Relaxed surfaces of CoVO4 (P2/c)

Miller indices refer to the conventional cell with roughly a = 4.4 Å, b = 5.4 Å, c = 4.7 Å, beta = 90.3°. A slab's termination, or an adsorbate's site, needn't be the most stable one. Unless it was free, the lattice is the bulk crystal's, which may come from another functional.

A (11-1) slab (6 Co, 24 O and 6 V atoms), relaxed in r2SCAN+U:
36
Lattice="6.4005 0 0 -2.8831 6.2141 0 0 0 22.2989" pbc="T T F"
O -0.534 4.581 7.364
O 1.954 4.404 7.602
O 4.011 2.696 7.658
O 0.388 2.223 8.18
Co 2.227 2.582 8.179
O 2.355 0.737 8.288
V -1.098 3.38 8.426
V 0.899 5.469 8.379
Co 0.565 0.451 8.741
O 5.068 0.388 8.969
O -2.158 4.854 9.304
O 0.445 4.622 9.736
O 2.42 2.911 9.987
O 4.962 2.777 10.251
O 0.602 1.018 10.454
Co 5.134 0.954 10.757
V 3.846 4.151 10.945
O 3.301 0.659 11.071
O 2.455 5.335 11.247
V 1.911 1.84 11.376
Co 0.622 5.038 11.562
O -1.245 4.974 11.866
O 0.794 3.216 12.068
O 3.337 3.083 12.335
O 5.31 1.371 12.581
O 1.514 1.141 13.017
O 0.689 5.604 13.349
Co -1.209 5.541 13.58
V 4.858 0.525 13.939
V 0.455 2.614 13.895
O 3.402 5.257 14.037
Co 3.529 3.412 14.142
O -1.033 3.771 14.14
O 3.802 1.589 14.715
O 1.746 3.298 14.665
O -0.111 1.413 14.955

A (11-1) slab (6 Co, 24 O and 6 V atoms, net moment 8 μB), relaxed in r2SCAN+U:
36
Lattice="6.4005 0 0 -2.8831 6.2141 0 0 0 22.2989" pbc="T T F"
O -0.527 4.491 6.039
O 3.953 2.629 6.235
O 1.929 4.318 6.299
Co 2.164 2.475 6.736
O 2.314 0.625 6.842
O 0.32 2.134 6.796
V -1.217 3.358 7.089
V 0.878 5.404 7.066
Co 0.522 0.347 7.355
O 5.034 0.354 7.669
O -2.208 4.792 7.901
O 0.45 4.623 8.451
O 2.374 2.905 8.756
O 4.935 2.761 8.914
O 0.597 1.044 9.286
Co 5.126 0.943 9.492
O 3.291 0.657 9.795
V 3.858 4.107 9.765
V 1.894 1.878 10.035
O 2.459 5.335 10.009
Co 0.625 5.047 10.312
O -1.248 4.946 10.52
O 0.816 3.232 10.884
O 3.375 3.089 11.044
O 5.304 1.365 11.355
O 1.568 1.208 11.898
O 0.721 5.638 12.138
Co -1.165 5.648 12.446
V 4.88 0.584 12.74
V 0.581 2.636 12.707
O -0.975 3.859 12.996
O 3.447 5.372 12.986
Co 3.599 3.517 13.081
O 3.839 1.668 13.516
O 1.809 3.376 13.562
O -0.106 1.516 13.764

A (11-1) slab with H added as an adsorbate (6 Co, 1 H, 24 O and 6 V atoms, net moment 9 μB), relaxed in r2SCAN+U with the first 12 atoms held:
37
Lattice="6.4005 0 0 -2.8831 6.2141 0 0 0 22.2989" pbc="T T F"
O -0.527 4.491 6.039
O 3.953 2.629 6.235
O 1.929 4.318 6.299
Co 2.164 2.475 6.736
O 2.314 0.625 6.842
O 0.32 2.134 6.796
V -1.217 3.358 7.089
V 0.878 5.404 7.066
Co 0.522 0.347 7.355
O 5.034 0.354 7.669
O -2.208 4.792 7.901
O 0.45 4.623 8.451
O 2.356 2.907 8.733
O 4.925 2.764 8.916
O 0.602 1.052 9.312
Co 5.125 0.949 9.501
O 3.291 0.661 9.813
V 3.875 4.121 9.777
V 1.89 1.933 10.018
O 2.459 5.335 10.001
Co 0.627 5.042 10.314
O -1.241 4.952 10.536
O 0.841 3.212 10.922
O 3.388 3.087 11.031
O 5.348 1.361 11.366
O 1.701 1.211 12.029
O 0.711 5.592 12.115
H 2.551 1.396 12.546
Co -1.177 5.585 12.475
V 4.942 0.497 12.723
V 0.427 2.743 12.814
O 3.404 5.408 12.931
O -0.991 3.852 13.045
Co 3.497 3.437 13.14
O 3.754 1.481 13.516
O 1.65 3.387 13.695
O -0.169 1.526 13.81

A (11-1) slab with H added as an adsorbate (6 Co, 1 H, 24 O and 6 V atoms, net moment 7 μB), relaxed in r2SCAN+U with the first 12 atoms held:
37
Lattice="6.4005 0 0 -2.8831 6.2141 0 0 0 22.2989" pbc="T T F"
O -0.527 4.491 6.039
O 3.953 2.629 6.235
O 1.929 4.318 6.299
Co 2.164 2.475 6.736
O 2.314 0.625 6.842
O 0.32 2.134 6.796
V -1.217 3.358 7.089
V 0.878 5.404 7.066
Co 0.522 0.347 7.355
O 5.034 0.354 7.669
O -2.208 4.792 7.901
O 0.45 4.623 8.451
O 2.361 2.905 8.736
O 4.929 2.762 8.914
O 0.606 1.048 9.304
Co 5.132 0.948 9.499
O 3.3 0.664 9.819
V 3.884 4.132 9.771
V 1.891 1.924 10.017
O 2.46 5.337 9.998
Co 0.629 5.049 10.318
O -1.246 4.95 10.53
O 0.821 3.219 10.903
O 3.383 3.088 11.035
O 5.39 1.337 11.371
O 1.669 1.207 11.982
O 0.748 5.614 12.142
H 2.502 1.408 12.497
Co -1.186 5.567 12.501
V 4.916 0.49 12.72
V 0.406 2.681 12.753
O -1.013 3.758 13.032
O 3.369 5.306 13.002
Co 3.51 3.466 13.078
O 3.754 1.613 13.457
O 1.707 3.338 13.562
O -0.15 1.437 13.776

A (11-1) slab with H added as an adsorbate (6 Co, 1 H, 24 O and 6 V atoms, net moment 9 μB), relaxed in r2SCAN+U with the first 12 atoms held:
37
Lattice="6.4005 0 0 -2.8831 6.2141 0 0 0 22.2989" pbc="T T F"
O -0.527 4.491 6.039
O 3.953 2.629 6.235
O 1.929 4.318 6.299
Co 2.164 2.475 6.736
O 2.314 0.625 6.842
O 0.32 2.134 6.796
V -1.217 3.358 7.089
V 0.878 5.404 7.066
Co 0.522 0.347 7.355
O 5.034 0.354 7.669
O -2.208 4.792 7.901
O 0.45 4.623 8.451
O 2.36 2.891 8.76
O 4.921 2.763 8.916
O 0.579 1.041 9.286
Co 5.111 0.95 9.502
O 3.285 0.644 9.799
V 3.876 4.113 9.758
V 1.867 1.869 10.043
O 2.468 5.354 10.018
Co 0.641 5.033 10.3
O -1.232 4.932 10.535
O 0.836 3.219 10.906
O 3.362 3.119 11.034
O 5.252 1.426 11.388
O 1.591 1.177 11.894
O 0.782 5.588 12.084
Co -1.075 5.633 12.44
V 4.897 0.541 12.746
V 0.561 2.667 12.763
Co 3.63 3.197 13.001
O -0.896 3.865 13.027
O 3.457 5.364 13.121
O 1.774 3.324 13.645
O 3.814 1.362 13.697
O -0.112 1.492 13.798
H 3.62 5.532 14.062

A (11-1) slab with H added as an adsorbate (6 Co, 1 H, 24 O and 6 V atoms, net moment 7 μB), relaxed in r2SCAN+U with the first 12 atoms held:
37
Lattice="6.4005 0 0 -2.8831 6.2141 0 0 0 22.2989" pbc="T T F"
O -0.527 4.491 6.039
O 3.953 2.629 6.235
O 1.929 4.318 6.299
Co 2.164 2.475 6.736
O 2.314 0.625 6.842
O 0.32 2.134 6.796
V -1.217 3.358 7.089
V 0.878 5.404 7.066
Co 0.522 0.347 7.355
O 5.034 0.354 7.669
O -2.208 4.792 7.901
O 0.45 4.623 8.451
O 2.358 2.901 8.771
O 4.926 2.758 8.916
O 0.589 1.05 9.286
Co 5.121 0.944 9.483
O 3.289 0.662 9.795
V 3.862 4.092 9.776
O 2.454 5.344 10.006
V 1.877 1.873 10.052
Co 0.623 5.063 10.311
O -1.245 4.949 10.523
O 0.824 3.258 10.915
O 3.386 3.085 11.049
O 5.323 1.357 11.347
O 1.546 1.212 11.896
O 0.719 5.711 12.146
Co -1.151 5.669 12.439
V 5.028 0.449 12.681
V 0.521 2.702 12.727
O 3.399 5.403 12.885
O -0.949 3.889 12.999
Co 3.57 3.466 13.069
O 1.734 3.379 13.593
O 3.774 1.538 13.726
O -0.207 1.53 13.778
H 4.217 1.699 14.57

A (11-1) slab with H added as an adsorbate (6 Co, 1 H, 24 O and 6 V atoms, net moment 11 μB), relaxed in r2SCAN+U with the first 12 atoms held:
37
Lattice="6.4005 0 0 -2.8831 6.2141 0 0 0 22.2989" pbc="T T F"
O -0.527 4.491 6.039
O 3.953 2.629 6.235
O 1.929 4.318 6.299
Co 2.164 2.475 6.736
O 2.314 0.625 6.842
O 0.32 2.134 6.796
V -1.217 3.358 7.089
V 0.878 5.404 7.066
Co 0.522 0.347 7.355
O 5.034 0.354 7.669
O -2.208 4.792 7.901
O 0.45 4.623 8.451
O 2.362 2.89 8.8
O 4.936 2.761 8.935
O 0.599 1.052 9.323
Co 5.133 0.944 9.518
V 3.895 4.105 9.78
O 3.301 0.661 9.865
O 2.475 5.339 10.028
V 1.889 1.868 10.088
Co 0.64 5.043 10.375
O -1.236 4.967 10.568
O 0.868 3.293 10.979
O 3.411 3.096 11.053
O 5.328 1.361 11.414
O 1.594 1.286 11.962
O 0.723 5.78 12.35
Co -1.142 5.734 12.511
V 5.044 0.465 12.778
V 0.493 2.768 12.834
O 3.426 5.438 12.897
Co 3.502 3.34 13.04
O -0.951 3.897 13.015
O 1.686 3.455 13.726
O -0.135 1.546 13.858
O 3.853 1.516 13.927
H 4.375 1.746 14.707

A (11-1) slab with H added as an adsorbate (6 Co, 1 H, 24 O and 6 V atoms, net moment 9 μB), relaxed in r2SCAN+U with the first 12 atoms held:
37
Lattice="6.4005 0 0 -2.8831 6.2141 0 0 0 22.2989" pbc="T T F"
O -0.527 4.491 6.039
O 3.953 2.629 6.235
O 1.929 4.318 6.299
Co 2.164 2.475 6.736
O 2.314 0.625 6.842
O 0.32 2.134 6.796
V -1.217 3.358 7.089
V 0.878 5.404 7.066
Co 0.522 0.347 7.355
O 5.034 0.354 7.669
O -2.208 4.792 7.901
O 0.45 4.623 8.451
O 2.355 2.897 8.761
O 4.928 2.762 8.911
O 0.588 1.047 9.293
Co 5.131 0.953 9.507
O 3.29 0.657 9.772
V 3.849 4.111 9.756
V 1.915 1.829 10.035
O 2.449 5.347 10.01
Co 0.612 5.063 10.293
O -1.258 4.941 10.51
O 0.825 3.271 10.889
O 3.371 3.063 11.014
O 5.297 1.399 11.388
O 1.529 1.243 11.885
O 0.661 5.678 12.073
Co -1.21 5.701 12.439
V 0.501 2.837 12.634
V 4.905 0.472 12.723
O 3.39 5.401 12.908
Co 3.518 3.358 13.019
O -0.934 3.829 12.987
O 1.661 3.508 13.568
O 3.935 1.461 13.695
O 0.018 1.467 13.86
H -0.409 1.884 14.619

A (11-1) slab with H added as an adsorbate (6 Co, 1 H, 24 O and 6 V atoms, net moment 11 μB), relaxed in r2SCAN+U with the first 12 atoms held:
37
Lattice="6.4005 0 0 -2.8831 6.2141 0 0 0 22.2989" pbc="T T F"
O -0.527 4.491 6.039
O 3.953 2.629 6.235
O 1.929 4.318 6.299
Co 2.164 2.475 6.736
O 2.314 0.625 6.842
O 0.32 2.134 6.796
V -1.217 3.358 7.089
V 0.878 5.404 7.066
Co 0.522 0.347 7.355
O 5.034 0.354 7.669
O -2.208 4.792 7.901
O 0.45 4.623 8.451
O 2.37 2.934 8.798
O 4.922 2.763 8.943
O 0.613 1.064 9.303
Co 5.137 1.004 9.558
V 3.842 4.14 9.788
O 3.28 0.703 9.859
O 2.445 5.388 10.03
V 1.903 1.878 10.079
Co 0.609 5.093 10.328
O -1.265 4.964 10.533
O 0.795 3.313 10.892
O 3.382 3.121 11.075
O 5.353 1.369 11.566
O 1.511 1.313 11.901
O 0.722 5.656 12.153
Co -1.255 5.683 12.486
V 0.491 2.738 12.617
V 4.857 0.471 12.853
O -0.977 3.671 13.024
Co 3.502 3.392 13.131
O 3.328 5.252 13.073
O 1.69 3.409 13.561
O 3.867 1.596 13.726
O 0.012 1.353 13.951
H -0.383 1.811 14.702

A (11-1) slab with H added as an adsorbate (6 Co, 1 H, 24 O and 6 V atoms, net moment 9 μB), relaxed in r2SCAN+U with the first 12 atoms held:
37
Lattice="6.4005 0 0 -2.8831 6.2141 0 0 0 22.2989" pbc="T T F"
O -0.527 4.491 6.039
O 3.953 2.629 6.235
O 1.929 4.318 6.299
Co 2.164 2.475 6.736
O 2.314 0.625 6.842
O 0.32 2.134 6.796
V -1.217 3.358 7.089
V 0.878 5.404 7.066
Co 0.522 0.347 7.355
O 5.034 0.354 7.669
O -2.208 4.792 7.901
O 0.45 4.623 8.451
O 2.365 2.896 8.763
O 4.933 2.755 8.914
O 0.593 1.042 9.287
Co 5.134 0.939 9.502
O 3.297 0.658 9.794
V 3.854 4.099 9.76
V 1.911 1.831 10.038
O 2.451 5.333 9.995
Co 0.612 5.057 10.294
O -1.262 4.937 10.517
O 0.799 3.283 10.852
O 3.375 3.068 11.035
O 5.326 1.312 11.396
O 1.508 1.287 11.855
O 0.721 5.621 12.115
Co -1.261 5.662 12.446
V 0.506 2.732 12.569
V 4.864 0.446 12.738
O -0.972 3.646 12.973
O 3.317 5.228 12.996
Co 3.506 3.369 13.059
O 1.701 3.38 13.529
O 3.878 1.567 13.619
O 0.003 1.319 13.854
H -0.39 1.758 14.618

A (11-1) slab with H added as an adsorbate (6 Co, 1 H, 24 O and 6 V atoms, net moment 9 μB), relaxed in r2SCAN+U with the first 12 atoms held:
37
Lattice="6.4005 0 0 -2.8831 6.2141 0 0 0 22.2989" pbc="T T F"
O -0.527 4.491 6.039
O 3.953 2.629 6.235
O 1.929 4.318 6.299
Co 2.164 2.475 6.736
O 2.314 0.625 6.842
O 0.32 2.134 6.796
V -1.217 3.358 7.089
V 0.878 5.404 7.066
Co 0.522 0.347 7.355
O 5.034 0.354 7.669
O -2.208 4.792 7.901
O 0.45 4.623 8.451
O 2.369 2.906 8.766
O 4.937 2.762 8.91
O 0.593 1.048 9.289
Co 5.126 0.947 9.488
O 3.289 0.658 9.786
V 3.857 4.112 9.752
O 2.458 5.338 10.002
V 1.89 1.87 10.054
Co 0.623 5.053 10.304
O -1.246 4.941 10.511
O 0.82 3.247 10.918
O 3.369 3.074 11.021
O 5.32 1.356 11.353
O 1.591 1.228 11.914
O 0.732 5.665 12.122
Co -1.131 5.668 12.433
V 5.061 0.399 12.676
V 0.504 2.721 12.746
O 3.427 5.401 12.818
Co 3.56 3.224 12.993
O -0.944 3.878 13.006
O 1.711 3.381 13.642
O 3.769 1.323 13.819
O -0.208 1.509 13.765
H 4.207 1.496 14.663

A (11-1) slab (6 Co, 24 O and 6 V atoms, net moment 8 μB), relaxed in r2SCAN+U with the first 12 atoms held:
36
Lattice="6.4005 0 0 -2.8831 6.2141 0 0 0 22.2989" pbc="T T F"
O -0.527 4.491 6.039
O 3.953 2.629 6.235
O 1.929 4.318 6.299
Co 2.164 2.475 6.736
O 2.314 0.625 6.842
O 0.32 2.134 6.796
V -1.217 3.358 7.089
V 0.878 5.404 7.066
Co 0.522 0.347 7.355
O 5.034 0.354 7.669
O -2.208 4.792 7.901
O 0.45 4.623 8.451
O 2.367 2.905 8.771
O 4.935 2.763 8.91
O 0.603 1.05 9.293
Co 5.13 0.948 9.482
O 3.29 0.664 9.791
V 3.856 4.111 9.758
O 2.455 5.342 10.008
V 1.896 1.874 10.06
Co 0.619 5.063 10.308
O -1.251 4.947 10.51
O 0.818 3.256 10.916
O 3.369 3.079 11.028
O 5.348 1.364 11.32
O 1.579 1.227 11.949
O 0.709 5.667 12.132
Co -1.154 5.665 12.444
V 5.059 0.406 12.643
V 0.46 2.735 12.717
O 3.427 5.372 12.849
Co 3.529 3.253 13.029
O -0.957 3.863 12.977
O 1.664 3.37 13.623
O 3.897 1.411 13.69
O -0.304 1.51 13.769
